Relaxed crystal structures

SrCa2MgSi2O8 (P-3), relaxed in r2SCAN:
{"group": "P-3", "cell": {"a": 5.372, "c": 6.702}, "sites": [["Sr", "1a", 0, 0, 0], ["Ca", "2d", "1/3", "2/3", 0.3449], ["Mg", "1b", 0, 0, 0.5], ["Si", "2d", "1/3", "2/3", 0.7804], ["O", "2d", "1/3", "2/3", 0.0182], ["O", "6g", 0.1223, 0.3493, 0.6825]]}

BaSrCa2Si2O8 (P-3), relaxed in r2SCAN:
{"group": "P-3", "cell": {"a": 5.637, "c": 7.565}, "sites": [["Ba", "1a", 0, 0, 0], ["Ca", "2d", "1/3", "2/3", 0.2802], ["Sr", "1b", 0, 0, 0.5], ["Si", "2d", "1/3", "2/3", 0.7814], ["O", "2d", "1/3", "2/3", -0.005], ["O", "6g", 0.0907, 0.3703, 0.706]]}

Na2Mg(SO4)2 (P-3), relaxed in r2SCAN:
{"group": "P-3", "cell": {"a": 4.908, "c": 8.172}, "sites": [["Na", "2d", "1/3", "2/3", 0.1634], ["Mg", "1b", 0, 0, 0.5], ["S", "2d", "1/3", "2/3", 0.7085], ["O", "2d", "1/3", "2/3", 0.889], ["O", "6g", 0.0628, 0.3676, 0.651]]}
